Relaxed structures from a DFT study of interstitial Au at the extrinsic stacking fault on (111) in Ge (Fd-3m)

They can include metastable forms, forms that only their symmetry keeps from distorting, and reference structures, such as a clean host or a free molecule. Many lattices were held, and may come from another functional. Learned potentials proposed many of the starting structures, and made any amorphous part.

A periodic cell with the fault and a point defect at one site (1 Au and 168 Ge atoms, charge +1), relaxed in r2SCAN:
169
Lattice="12.0491 -6.9566 0 0 13.9131 0 0 0 22.9983" pbc="T T T"
Au 1.001 1.741 1.201
Ge 6.007 -3.457 2.435
Ge 3.971 0.025 2.422
Ge 8.004 0.003 2.434
Ge 11.991 0.036 2.422
Ge 6.04 3.483 2.447
Ge 10.022 3.469 2.435
Ge 4.013 6.976 2.435
Ge 7.972 6.988 2.423
Ge 2.011 10.419 2.446
Ge 10.013 -3.462 2.458
Ge 2.078 3.626 2.534
Ge 11.954 6.821 2.533
Ge 8.005 -4.616 3.267
Ge 5.989 -1.139 3.252
Ge 10.008 -1.145 3.267
Ge 4.035 2.34 3.28
Ge 8.029 2.31 3.267
Ge 12.035 2.34 3.266
Ge 5.999 5.799 3.266
Ge 9.904 5.766 3.292
Ge 1.966 5.931 3.291
Ge 4.022 9.283 3.268
Ge 1.998 12.728 3.28
Ge 11.97 -4.592 3.425
Ge 8.027 -4.633 5.723
Ge 6.014 -1.155 5.714
Ge 10.032 -1.159 5.724
Ge 4.033 2.322 5.735
Ge 8.035 2.314 5.724
Ge 12.046 2.319 5.724
Ge 2.003 5.814 5.744
Ge 6.022 5.798 5.724
Ge 10.022 5.791 5.745
Ge 4.021 9.275 5.724
Ge 2.012 12.736 5.735
Ge 0.022 2.305 5.85
Ge 8.023 -2.314 6.54
Ge 10.042 1.159 6.547
Ge 4.015 4.643 6.546
Ge 12.043 4.635 6.546
Ge 6.025 8.115 6.547
Ge 12.045 -2.299 6.565
Ge 2.048 1.136 6.568
Ge 6.033 1.156 6.553
Ge 8.019 4.628 6.557
Ge 2.01 8.131 6.557
Ge 10.022 8.109 6.565
Ge 4.023 11.588 6.553
Ge 4.018 -2.321 9.029
Ge 8.029 -2.317 9.02
Ge 12.046 -2.31 9.04
Ge 2.016 1.154 9.042
Ge 6.026 1.158 9.029
Ge 10.041 1.16 9.024
Ge 4.013 4.64 9.026
Ge 8.025 4.634 9.033
Ge 12.045 4.639 9.025
Ge 2.007 8.123 9.033
Ge 6.023 8.115 9.024
Ge 10.031 8.114 9.041
Ge 12.047 -4.639 9.841
Ge 6.023 -1.16 9.845
Ge 10.033 -1.156 9.845
Ge 4.02 2.321 9.848
Ge 8.033 2.315 9.845
Ge 12.044 2.32 9.845
Ge 2.008 5.802 9.847
Ge 6.02 5.798 9.845
Ge 10.035 5.792 9.847
Ge 4.018 9.275 9.845
Ge 8.024 9.279 9.845
Ge 2.007 12.747 9.848
Ge 8.029 -4.636 12.295
Ge 6.027 -1.161 12.295
Ge 10.038 -1.157 12.294
Ge 0.001 2.319 12.294
Ge 4.021 2.32 12.298
Ge 8.036 2.317 12.295
Ge 2.012 5.798 12.297
Ge 6.026 5.799 12.295
Ge 10.042 5.794 12.297
Ge -0.001 9.274 12.295
Ge 4.019 9.274 12.295
Ge 2.01 12.75 12.299
Ge 6.023 -3.478 13.114
Ge 10.038 -3.477 13.104
Ge 4.019 -0.002 13.111
Ge 8.031 0 13.114
Ge 2.009 3.478 13.111
Ge 6.029 3.48 13.108
Ge 10.041 3.476 13.115
Ge 0 6.954 13.109
Ge 4.018 6.957 13.114
Ge 8.035 6.957 13.109
Ge 2.009 10.429 13.108
Ge 0 13.912 13.111
Ge 10.033 -3.474 15.578
Ge 0.002 -0.002 15.588
Ge 4.023 -0.004 15.589
Ge 8.032 0.001 15.59
Ge 2.011 3.478 15.588
Ge 6.033 3.482 15.582
Ge 10.043 3.474 15.591
Ge 0.002 6.95 15.586
Ge 4.021 6.956 15.591
Ge 8.039 6.958 15.586
Ge 2.009 10.425 15.583
Ge 6.023 10.434 15.59
Ge 8.032 -4.637 16.403
Ge 12.041 -4.633 16.39
Ge 6.031 -1.163 16.414
Ge 10.04 -1.159 16.403
Ge 4.027 2.32 16.392
Ge 8.035 2.319 16.409
Ge 2.014 5.796 16.408
Ge 6.034 5.8 16.401
Ge 10.045 5.794 16.408
Ge 0.002 9.267 16.401
Ge 4.018 9.274 16.409
Ge 2.013 12.744 16.392
Ge 12.009 -4.615 18.842
Ge 4.036 2.324 18.845
Ge 2.013 12.733 18.845
Ge 6.033 -1.165 18.872
Ge 10.034 -1.155 18.858
Ge 8.032 2.319 18.864
Ge 2.014 5.799 18.865
Ge 6.039 5.805 18.854
Ge 10.042 5.791 18.865
Ge -0.001 9.259 18.855
Ge 4.015 9.275 18.864
Ge 8.025 9.278 18.858
Ge 1.986 1.172 19.554
Ge 4.025 -2.321 19.684
Ge 8.042 -2.324 19.694
Ge 12.045 -2.302 19.672
Ge 6.031 1.154 19.684
Ge 10.037 1.159 19.682
Ge 4.034 4.642 19.662
Ge 8.036 4.635 19.684
Ge 2.011 8.115 19.684
Ge 6.023 8.12 19.682
Ge 10.025 8.111 19.672
Ge 0.005 11.577 19.662
Ge 2.088 1.115 21.98
Ge 4.049 -2.333 22.142
Ge 6.052 1.138 22.141
Ge 10.034 1.152 22.14
Ge 8.058 4.636 22.143
Ge 0.009 4.665 22.127
Ge 4.154 4.669 22.115
Ge 2.022 8.095 22.143
Ge 6.028 8.126 22.14
Ge 10.021 8.095 22.127
Ge 0.042 11.46 22.116
Ge 8.067 -2.339 22.156
Ge 2.103 3.616 22.874
Ge 11.976 6.807 22.877
Ge 6.052 -3.481 22.975
Ge 10.085 -3.503 22.987
Ge 4.043 -0.015 22.951
Ge 8.049 -0.021 22.975
Ge 12.045 0.017 22.963
Ge 6.084 3.447 22.987
Ge 10.044 3.459 22.974
Ge 4.035 6.966 22.974
Ge 8.016 6.952 22.963
Ge 2.066 10.4 22.987

A periodic cell with the fault and a point defect at one site (1 Au and 168 Ge atoms, charge +1), relaxed in r2SCAN:
169
Lattice="12.0491 -6.9566 0 0 13.9131 0 0 0 22.9983" pbc="T T T"
Au 4.011 3.474 1.203
Ge 10.023 -3.497 2.433
Ge 8.034 -0.075 2.421
Ge 12.037 0.004 2.445
Ge 10.057 3.459 2.433
Ge 4.017 6.899 2.42
Ge 12.047 6.882 2.421
Ge 8.045 6.961 2.444
Ge 2.018 10.403 2.432
Ge 6.014 10.402 2.433
Ge 4.016 -0.038 2.456
Ge 1.843 3.457 2.537
Ge 6.187 3.458 2.529
Ge 11.953 -4.748 3.291
Ge 6.02 -1.202 3.265
Ge 10.052 -1.189 3.264
Ge 8.127 2.209 3.29
Ge 1.981 5.797 3.279
Ge 6.053 5.796 3.278
Ge 10.03 5.767 3.264
Ge 4.016 9.228 3.25
Ge 0.01 9.27 3.266
Ge 8.023 9.27 3.265
Ge 2.013 12.712 3.266
Ge 4.017 2.22 3.424
Ge 12.036 -4.657 5.743
Ge 6.022 -1.173 5.722
Ge 10.04 -1.169 5.722
Ge 8.046 2.299 5.742
Ge 1.996 5.803 5.734
Ge 6.037 5.803 5.733
Ge 10.041 5.788 5.722
Ge 0.003 9.273 5.723
Ge 4.016 9.258 5.712
Ge 8.031 9.273 5.722
Ge 2.011 12.74 5.722
Ge 4.018 2.338 5.849
Ge 8.034 -2.325 6.545
Ge 12.045 -2.329 6.544
Ge 8.038 4.626 6.544
Ge 0 11.589 6.545
Ge 4.017 11.578 6.538
Ge 1.995 1.14 6.563
Ge 6.041 1.139 6.564
Ge 10.057 1.146 6.555
Ge 4.017 4.677 6.567
Ge 2.007 8.119 6.551
Ge 6.027 8.118 6.551
Ge 10.027 8.103 6.556
Ge 8.035 -2.326 9.022
Ge 2.003 1.146 9.039
Ge 6.032 1.145 9.04
Ge 10.048 1.148 9.031
Ge 0 4.627 9.024
Ge 4.018 4.641 9.041
Ge 8.034 4.627 9.024
Ge 2.009 8.112 9.028
Ge 6.025 8.112 9.027
Ge 10.035 8.105 9.031
Ge -0.001 11.587 9.022
Ge 4.018 11.584 9.018
Ge 12.043 -4.647 9.845
Ge 6.025 -1.175 9.844
Ge 10.041 -1.171 9.843
Ge 4.017 2.311 9.84
Ge 8.039 2.31 9.845
Ge 2.003 5.793 9.846
Ge 6.03 5.793 9.846
Ge 10.041 5.786 9.843
Ge 0.001 9.271 9.843
Ge 4.017 9.268 9.843
Ge 8.031 9.27 9.843
Ge 2.008 12.738 9.843
Ge 6.026 -1.17 12.293
Ge 10.04 -1.166 12.293
Ge -0.001 2.314 12.295
Ge 4.018 2.313 12.292
Ge 8.037 2.314 12.295
Ge 2.007 5.793 12.296
Ge 6.029 5.793 12.296
Ge 10.044 5.79 12.294
Ge 0.001 9.272 12.293
Ge 4.018 9.271 12.293
Ge 8.034 9.272 12.293
Ge 2.009 12.743 12.293
Ge 10.04 -3.484 13.112
Ge 4.017 -0.01 13.102
Ge 8.031 -0.005 13.107
Ge 12.045 -0.004 13.106
Ge 2.008 3.472 13.108
Ge 6.026 3.472 13.109
Ge 10.043 3.473 13.113
Ge 4.017 6.952 13.108
Ge 8.038 6.953 13.106
Ge 2.009 10.426 13.112
Ge 6.025 10.426 13.112
Ge 0.003 13.908 13.107
Ge 10.039 -3.481 15.589
Ge 0.005 -0.002 15.584
Ge 4.016 -0.015 15.576
Ge 8.028 -0.001 15.584
Ge 12.041 -0.001 15.58
Ge 2.007 3.474 15.586
Ge 6.025 3.474 15.587
Ge 10.043 3.476 15.589
Ge 4.016 6.958 15.586
Ge 8.04 6.956 15.581
Ge 2.007 10.428 15.588
Ge 6.025 10.428 15.589
Ge 6.025 -1.167 16.402
Ge 10.035 -1.16 16.399
Ge -0.001 2.318 16.406
Ge 4.017 2.303 16.388
Ge 8.035 2.318 16.406
Ge 2.003 5.799 16.39
Ge 6.031 5.8 16.39
Ge 10.048 5.797 16.399
Ge 0 9.271 16.407
Ge 4.017 9.275 16.411
Ge 8.034 9.271 16.407
Ge 2.009 12.746 16.401
Ge 4.016 2.267 18.84
Ge 1.992 5.806 18.843
Ge 6.039 5.805 18.843
Ge 12.044 -4.64 18.863
Ge 6.025 -1.173 18.856
Ge 10.026 -1.158 18.853
Ge 8.037 2.317 18.864
Ge 12.048 2.312 18.862
Ge 10.054 5.799 18.852
Ge 4.016 9.279 18.869
Ge 8.033 9.268 18.862
Ge 2.007 12.739 18.856
Ge 4.016 4.607 19.552
Ge 4.017 -2.314 19.692
Ge 8.03 -2.328 19.68
Ge 12.036 -2.312 19.66
Ge 1.996 1.141 19.67
Ge 6.037 1.142 19.67
Ge 10.042 1.156 19.683
Ge 8.046 4.645 19.66
Ge 2.01 8.118 19.682
Ge 6.022 8.118 19.682
Ge 10.04 8.113 19.682
Ge 0.002 11.585 19.68
Ge 4.019 4.722 21.979
Ge 10.052 -5.781 22.141
Ge 8.022 -2.327 22.138
Ge 11.954 -2.222 22.114
Ge 1.98 1.146 22.125
Ge 6.052 1.148 22.126
Ge 10.029 1.175 22.141
Ge 8.128 4.733 22.114
Ge 2.012 8.144 22.139
Ge 6.021 8.144 22.139
Ge 0.01 11.585 22.138
Ge 4.016 -2.285 22.154
Ge 1.843 3.483 22.873
Ge 6.188 3.486 22.873
Ge 4.017 6.981 22.948
Ge 6.014 -3.459 22.973
Ge 10.025 -3.472 22.972
Ge 4.016 0.044 22.984
Ge 8.044 -0.018 22.962
Ge 12.047 0.061 22.986
Ge 10.058 3.483 22.972
Ge 12.037 6.938 22.961
Ge 8.036 7.017 22.985
Ge 2.019 10.454 22.973

A periodic cell with the fault and a point defect at one site (1 Au and 168 Ge atoms, charge +1), relaxed in r2SCAN:
169
Lattice="12.0491 -6.9566 0 0 13.9131 0 0 0 22.9983" pbc="T T T"
Ge 11.886 -6.855 0.007
Ge 4.173 0.096 0.01
Ge 2.011 10.247 0.008
Ge 6.122 -3.528 0.055
Ge 9.945 3.428 0.054
Ge 2.009 3.593 0.054
Ge 10.034 -3.474 2.446
Ge 8.032 0.006 2.446
Ge 12.046 -0.001 2.446
Ge 6.025 3.483 2.446
Ge 4.011 6.956 2.446
Ge 8.025 6.963 2.445
Ge 12.018 -6.937 2.461
Ge 6.027 -3.478 2.498
Ge 4.04 0.019 2.464
Ge 2.005 3.488 2.498
Ge 10.032 3.478 2.498
Ge 2.005 10.406 2.462
Ge 2.005 -1.156 3.222
Ge 8.04 -4.64 3.284
Ge 12.035 -4.625 3.286
Ge 6.036 -1.151 3.286
Ge 10.038 -1.156 3.264
Ge 4.024 2.332 3.286
Ge 8.02 2.317 3.284
Ge 12.044 2.308 3.285
Ge 2.005 5.812 3.284
Ge 6.021 5.801 3.264
Ge 10.024 5.806 3.285
Ge 4.017 9.265 3.286
Ge 8.035 -4.639 5.738
Ge 12.043 -4.63 5.738
Ge 2.004 -1.157 5.696
Ge 6.026 -1.157 5.738
Ge 10.037 -1.157 5.724
Ge 4.014 2.326 5.738
Ge 8.024 2.318 5.738
Ge 12.042 2.317 5.738
Ge 2.004 5.807 5.738
Ge 6.02 5.8 5.724
Ge 10.031 5.8 5.737
Ge 4.015 9.274 5.738
Ge 4.01 -2.314 6.537
Ge 2.005 1.159 6.537
Ge 12.048 4.642 6.538
Ge 10.04 -5.795 6.556
Ge 8.034 -2.318 6.55
Ge 12.045 -2.311 6.551
Ge 6.019 1.161 6.556
Ge 10.034 1.159 6.551
Ge 4.014 4.645 6.551
Ge 8.025 4.639 6.55
Ge 2.005 8.122 6.556
Ge 6.025 8.116 6.551
Ge 10.039 -5.795 9.03
Ge 4.011 -2.315 9.019
Ge 8.031 -2.317 9.027
Ge 12.046 -2.316 9.027
Ge 2.006 1.159 9.019
Ge 6.022 1.161 9.03
Ge 10.038 1.161 9.027
Ge 4.015 4.641 9.027
Ge 8.029 4.64 9.027
Ge 2.006 8.119 9.03
Ge 6.023 8.117 9.027
Ge 0 11.598 9.019
Ge 8.03 -4.636 9.842
Ge 12.047 -4.637 9.841
Ge 2.005 -1.158 9.841
Ge 6.019 -1.158 9.841
Ge 10.038 -1.158 9.843
Ge 4.012 2.319 9.841
Ge 8.03 2.32 9.842
Ge 12.046 2.323 9.841
Ge 2.005 5.799 9.842
Ge 6.021 5.799 9.843
Ge 10.039 5.798 9.841
Ge 4.013 9.279 9.841
Ge 8.032 -4.635 12.292
Ge 2.007 -1.156 12.293
Ge 6.022 -1.156 12.293
Ge 10.04 -1.157 12.292
Ge 0 2.32 12.293
Ge 4.015 2.32 12.293
Ge 8.032 2.322 12.292
Ge 2.007 5.8 12.292
Ge 6.024 5.8 12.292
Ge 10.042 5.801 12.293
Ge 0.001 9.279 12.293
Ge 4.014 9.28 12.293
Ge 6.022 -3.476 13.104
Ge 10.039 -3.475 13.107
Ge 0.001 0.001 13.115
Ge 4.012 0.001 13.115
Ge 8.032 0.002 13.107
Ge 12.047 0.001 13.107
Ge 2.006 3.48 13.104
Ge 6.023 3.481 13.107
Ge 10.04 3.481 13.104
Ge 4.015 6.958 13.107
Ge 8.03 6.959 13.107
Ge 2.006 10.44 13.115
Ge 6.02 -3.474 15.578
Ge 10.036 -3.473 15.584
Ge 0.001 0.001 15.596
Ge 4.013 0.001 15.597
Ge 8.036 0.004 15.584
Ge 12.047 -0.003 15.584
Ge 2.007 3.478 15.578
Ge 6.027 3.484 15.584
Ge 10.042 3.482 15.578
Ge 4.015 6.954 15.584
Ge 8.027 6.961 15.584
Ge 2.007 10.441 15.597
Ge 8.026 -4.631 16.396
Ge 12.045 -4.631 16.396
Ge 2.008 -1.156 16.438
Ge 6.029 -1.156 16.396
Ge 10.04 -1.157 16.411
Ge 4.018 2.326 16.397
Ge 8.038 2.325 16.396
Ge 12.046 2.317 16.396
Ge 2.007 5.793 16.396
Ge 6.024 5.8 16.41
Ge 10.035 5.8 16.396
Ge 4.017 9.273 16.396
Ge 8.021 -4.629 18.85
Ge 12.044 -4.622 18.848
Ge 6.036 -1.161 18.849
Ge 4.016 2.336 18.849
Ge 8.04 2.328 18.85
Ge 12.036 2.312 18.848
Ge 2.006 5.788 18.85
Ge 10.025 5.795 18.848
Ge 4.024 9.269 18.848
Ge 2.007 -1.156 18.913
Ge 10.039 -1.157 18.871
Ge 6.022 5.8 18.871
Ge 10.033 -5.791 19.636
Ge 6.029 1.166 19.636
Ge 2.006 8.112 19.636
Ge 4.043 -2.332 19.672
Ge 8.034 -2.318 19.688
Ge 2.006 1.194 19.673
Ge 10.035 1.162 19.688
Ge 0 4.644 19.688
Ge 4.014 4.645 19.688
Ge 8.028 4.638 19.688
Ge 12.02 4.625 19.671
Ge 6.027 8.119 19.688
Ge 8.046 -2.307 22.15
Ge 12.035 -2.311 22.15
Ge 10.037 1.149 22.149
Ge 6.114 1.217 22.08
Ge 2.001 1.35 22.127
Ge 11.886 4.55 22.125
Ge 8.017 4.647 22.149
Ge 4.028 4.651 22.15
Ge 2.001 8.006 22.08
Ge 6.02 8.107 22.149
Ge 9.939 8.172 22.08
Ge 4.176 11.498 22.126
Au 2.007 -1.159 22.567
Ge 10.04 -3.463 22.983
Ge 8.043 -0.002 22.983
Ge 12.031 -0.007 22.983
Ge 6.023 3.496 22.983
Ge 4.025 6.955 22.983
Ge 8.014 6.952 22.982

A periodic cell with the fault and a point defect at one site (1 Au and 168 Ge atoms, charge +1), relaxed in r2SCAN:
169
Lattice="12.0491 -6.9566 0 0 13.9131 0 0 0 22.9983" pbc="T T T"
Ge 6.026 -3.48 2.427
Ge 10.045 -3.48 2.429
Ge 4.02 -0.003 2.43
Ge 8.031 -0.005 2.427
Ge 2.022 3.479 2.42
Ge 6.029 3.475 2.429
Ge 10.046 3.464 2.421
Ge 0.004 6.952 2.429
Ge 4.018 6.959 2.427
Ge 8.035 6.951 2.429
Ge 2.012 10.431 2.43
Ge 0.004 13.91 2.43
Ge 8.035 -4.639 3.236
Ge 2.013 -1.163 3.24
Ge 6.026 -1.164 3.247
Ge 10.04 -1.159 3.237
Ge 0.015 2.323 3.229
Ge 4.025 2.316 3.243
Ge 8.037 2.313 3.24
Ge 2.015 5.796 3.24
Ge 6.023 5.797 3.237
Ge 10.044 5.781 3.229
Ge 0.006 9.269 3.242
Ge 4.021 9.276 3.247
Ge 8.026 -4.635 5.692
Ge 2.016 -1.165 5.695
Ge 6.024 -1.167 5.705
Ge 10.034 -1.154 5.691
Ge 0.037 2.331 5.683
Ge 4.031 2.316 5.698
Ge 8.035 2.31 5.695
Ge 2.016 5.798 5.695
Ge 6.015 5.799 5.691
Ge 10.048 5.757 5.683
Ge 0.009 9.263 5.697
Ge 4.021 9.278 5.705
Ge 10.069 -5.814 6.397
Ge 4.016 -2.319 6.535
Ge 8.036 -2.318 6.524
Ge 12.046 -2.302 6.501
Ge 2.03 1.153 6.513
Ge 6.033 1.152 6.524
Ge 10.045 1.161 6.523
Ge 4.016 4.633 6.523
Ge 8.016 4.632 6.501
Ge 2.019 8.112 6.524
Ge 6.026 8.112 6.524
Ge 0.016 11.579 6.512
Ge 9.964 -5.753 8.846
Ge 3.985 -2.301 9.017
Ge 8.003 -2.307 9.002
Ge 12.014 -2.188 8.975
Ge 6.027 1.148 9.003
Ge 2.032 1.18 8.99
Ge 10.032 1.177 9.003
Ge 3.997 4.637 9.003
Ge 7.902 4.603 8.975
Ge 12.042 4.607 8.989
Ge 2.019 8.12 9.003
Ge 6 8.135 9.002
Ge 0.081 2.47 9.748
Ge 9.949 5.651 9.748
Ge 8.007 -4.624 9.815
Ge 6 -1.159 9.838
Ge 1.967 -1.137 9.85
Ge 9.988 -1.128 9.848
Ge 4.037 2.321 9.828
Ge 8.019 2.306 9.838
Ge 2.011 5.814 9.838
Ge 5.97 5.825 9.849
Ge 0.008 9.255 9.827
Ge 4.003 9.294 9.838
Au 11.049 -6.378 11.067
Ge 8.087 -4.668 12.279
Ge 2.046 -1.18 12.314
Ge 6.049 -1.185 12.291
Ge 10.044 -1.145 12.302
Ge 4.083 2.284 12.281
Ge 8.041 2.295 12.292
Ge 2.034 5.804 12.292
Ge 6.014 5.788 12.302
Ge 0.065 9.237 12.28
Ge 4.053 9.268 12.291
Ge 0.105 2.46 12.382
Ge 9.971 5.638 12.38
Ge 6.069 -3.503 13.112
Ge 10.06 -3.454 13.14
Ge 4.052 -0.026 13.127
Ge 8.033 -0.011 13.127
Ge 6.056 3.472 13.126
Ge 0.02 6.932 13.126
Ge 8.02 6.928 13.14
Ge 4.026 6.962 13.126
Ge 2.049 10.416 13.127
Ge 10.088 3.34 13.154
Ge 2.151 3.508 13.155
Ge 0.09 -0.051 13.283
Ge 6.035 -3.485 15.594
Ge 10.035 -3.469 15.617
Ge 4.025 -0.003 15.605
Ge 8.031 -0.004 15.605
Ge 2.036 3.478 15.629
Ge 6.035 3.476 15.606
Ge 10.054 3.453 15.628
Ge 0.006 6.947 15.606
Ge 4.018 6.958 15.605
Ge 8.021 6.956 15.617
Ge 2.015 10.427 15.605
Ge 12.03 6.966 15.731
Ge 8.035 -4.639 16.434
Ge 2.025 -1.169 16.437
Ge 6.029 -1.169 16.425
Ge 10.041 -1.153 16.431
Ge 4.036 2.31 16.439
Ge 8.035 2.31 16.434
Ge 0.003 2.351 16.446
Ge 2.016 5.8 16.434
Ge 6.019 5.793 16.432
Ge 10.013 5.778 16.446
Ge 0.018 9.262 16.439
Ge 4.027 9.276 16.425
Ge 6.029 -1.167 18.882
Ge 10.044 -1.16 18.887
Ge 0.006 2.327 18.9
Ge 4.027 2.312 18.893
Ge 8.035 2.313 18.89
Ge 2.013 5.795 18.89
Ge 6.025 5.793 18.887
Ge 10.035 5.785 18.9
Ge 0.009 9.267 18.893
Ge 4.024 9.273 18.882
Ge 8.037 9.271 18.889
Ge 2.015 12.748 18.893
Ge 10.046 -5.801 19.699
Ge 4.024 -2.324 19.703
Ge 8.038 -2.322 19.7
Ge 2.015 1.157 19.7
Ge 6.032 1.15 19.703
Ge 10.046 1.156 19.701
Ge 0.004 4.644 19.709
Ge 4.021 4.634 19.701
Ge 8.028 4.63 19.709
Ge 2.019 8.113 19.703
Ge 6.029 8.112 19.7
Ge 0.004 11.588 19.7
Ge 8.037 -2.323 22.156
Ge 2.013 1.155 22.157
Ge 6.028 1.153 22.158
Ge 10.044 1.153 22.155
Ge 0.004 4.637 22.162
Ge 4.022 4.636 22.156
Ge 8.034 4.632 22.162
Ge 2.014 8.113 22.157
Ge 6.028 8.112 22.156
Ge 10.045 8.112 22.156
Ge 0.004 11.59 22.157
Ge 4.021 11.59 22.158
Ge 6.029 -3.482 22.969
Ge 10.045 -3.481 22.97
Ge 0.004 -0.003 22.971
Ge 4.021 -0.004 22.972
Ge 8.036 -0.005 22.971
Ge 2.016 3.477 22.965
Ge 6.027 3.472 22.973
Ge 10.045 3.471 22.966
Ge 0.005 6.955 22.972
Ge 4.021 6.955 22.971
Ge 8.037 6.953 22.971
Ge 2.013 10.431 22.972

A periodic cell with the fault and a point defect at one site (1 Au and 168 Ge atoms, charge +1), relaxed in r2SCAN:
169
Lattice="12.0491 -6.9566 0 0 13.9131 0 0 0 22.9983" pbc="T T T"
Ge 6.016 -3.474 2.423
Ge 10.041 -3.479 2.432
Ge 0 0 2.434
Ge 4.015 -0.001 2.432
Ge 8.033 0 2.419
Ge 2.007 3.478 2.432
Ge 6.032 3.482 2.423
Ge 10.041 3.479 2.432
Ge 0 6.947 2.423
Ge 4.016 6.956 2.419
Ge 8.034 6.956 2.432
Ge 2.007 10.435 2.432
Ge 8.024 -4.633 3.229
Ge 6.028 -1.156 3.239
Ge 10.036 -1.159 3.239
Ge 4.025 2.324 3.229
Ge 8.034 2.314 3.239
Ge 2.013 5.798 3.239
Ge 6.022 5.8 3.239
Ge 0 9.265 3.229
Ge 4.015 9.271 3.239
Ge 2.006 -1.158 3.254
Ge 0 2.317 3.254
Ge 10.044 5.798 3.254
Ge 8.012 -4.627 5.681
Ge 12.048 -4.643 5.716
Ge 2.003 -1.157 5.716
Ge 6.033 -1.153 5.695
Ge 10.029 -1.155 5.695
Ge 4.035 2.33 5.68
Ge 8.033 2.307 5.695
Ge 2.018 5.801 5.695
Ge 6.014 5.803 5.695
Ge 10.045 5.8 5.717
Ge -0.001 9.252 5.681
Ge 4.014 9.264 5.695
Ge 10.011 -5.779 6.511
Ge 4.025 -2.324 6.483
Ge 8.031 -2.32 6.528
Ge 2.037 1.177 6.508
Ge 6.024 1.161 6.528
Ge 10.042 1.158 6.528
Ge 0 4.649 6.483
Ge 4.018 4.637 6.528
Ge 8.024 4.632 6.483
Ge 2.006 8.115 6.528
Ge 6.024 8.118 6.528
Ge 0 11.56 6.511
Ge 4.113 -2.371 8.946
Ge 7.943 4.586 8.947
Ge 0.003 4.748 8.947
Ge 9.875 -5.695 8.979
Ge 8.032 -2.306 9.01
Ge 10.022 1.147 9.01
Ge 6.038 1.153 9.01
Ge 2.169 1.252 8.976
Ge 4.017 4.653 9.01
Ge 2.019 8.11 9.01
Ge 6.003 8.106 9.01
Ge 0.006 11.401 8.979
Au 0 -0.001 9.375
Ge 6.038 -1.151 9.848
Ge 10.027 -1.157 9.849
Ge 8.03 2.305 9.849
Ge 2.022 5.806 9.848
Ge 6.011 5.802 9.849
Ge 4.011 9.263 9.849
Ge 12.04 -4.453 9.866
Ge 12.042 2.202 9.911
Ge 4.109 2.373 9.911
Ge 9.885 5.708 9.869
Ge 7.927 9.329 9.911
Ge 2.164 12.655 9.867
Ge 8.026 -4.635 12.35
Ge 12.048 -4.608 12.316
Ge 2.033 -1.174 12.316
Ge 6.028 -1.162 12.304
Ge 10.041 -1.155 12.304
Ge 8.028 2.318 12.304
Ge 2.008 5.802 12.304
Ge 6.021 5.794 12.304
Ge 10.016 5.784 12.318
Ge 4.02 9.275 12.304
Ge 4.02 2.322 12.35
Ge 12.048 2.313 12.35
Ge 6.014 -3.473 13.144
Ge 10.036 -3.465 13.144
Ge -0.001 0 13.082
Ge 4.028 -0.005 13.144
Ge 8.032 0 13.126
Ge 2.009 3.492 13.143
Ge 6.031 3.483 13.144
Ge 10.029 3.469 13.144
Ge -0.001 6.946 13.144
Ge 4.015 6.957 13.126
Ge 8.018 6.952 13.144
Ge 2.017 10.426 13.144
Ge 6.018 -3.475 15.62
Ge 10.036 -3.475 15.619
Ge -0.001 0 15.577
Ge 4.02 0 15.619
Ge 8.032 0 15.607
Ge 2.01 3.482 15.619
Ge 6.028 3.481 15.62
Ge 10.037 3.473 15.62
Ge -0.001 6.95 15.62
Ge 4.015 6.957 15.607
Ge 8.026 6.957 15.62
Ge 2.009 10.43 15.619
Ge 8.029 -4.636 16.433
Ge 2.005 -1.158 16.419
Ge 6.028 -1.157 16.436
Ge 10.037 -1.157 16.436
Ge -0.001 2.316 16.419
Ge 4.018 2.321 16.432
Ge 8.032 2.316 16.436
Ge 2.011 5.8 16.436
Ge 6.021 5.799 16.436
Ge 10.044 5.799 16.419
Ge -0.001 9.272 16.433
Ge 4.016 9.272 16.436
Ge 8.032 -4.638 18.888
Ge 2.004 -1.158 18.878
Ge 6.025 -1.159 18.89
Ge 10.039 -1.159 18.89
Ge -0.001 2.314 18.878
Ge 4.016 2.319 18.888
Ge 8.031 2.317 18.891
Ge 2.009 5.798 18.891
Ge 6.022 5.798 18.891
Ge 10.044 5.799 18.878
Ge -0.001 9.275 18.888
Ge 4.016 9.274 18.891
Ge 10.041 -5.798 19.698
Ge 4.013 -2.317 19.694
Ge 8.033 -2.32 19.703
Ge 2.007 1.159 19.698
Ge 6.023 1.16 19.703
Ge 10.041 1.16 19.703
Ge 0 4.634 19.693
Ge 4.016 4.637 19.703
Ge 8.035 4.64 19.693
Ge 2.007 8.117 19.703
Ge 6.026 8.116 19.703
Ge 0 11.595 19.699
Ge 10.041 -5.798 22.156
Ge 4.012 -2.317 22.151
Ge 8.033 -2.321 22.158
Ge 2.007 1.159 22.156
Ge 6.022 1.16 22.158
Ge 10.042 1.16 22.158
Ge -0.001 4.633 22.15
Ge 4.015 4.636 22.158
Ge 8.036 4.64 22.15
Ge 2.006 8.117 22.158
Ge 6.026 8.116 22.158
Ge -0.001 11.595 22.156
Ge 6.02 -3.476 22.966
Ge 10.043 -3.48 22.972
Ge 0 0 22.973
Ge 4.014 -0.001 22.972
Ge 8.033 0 22.965
Ge 2.006 3.477 22.972
Ge 6.029 3.481 22.966
Ge 10.041 3.481 22.972
Ge 0 6.951 22.966
Ge 4.016 6.957 22.965
Ge 8.035 6.956 22.972
Ge 2.008 10.437 22.972
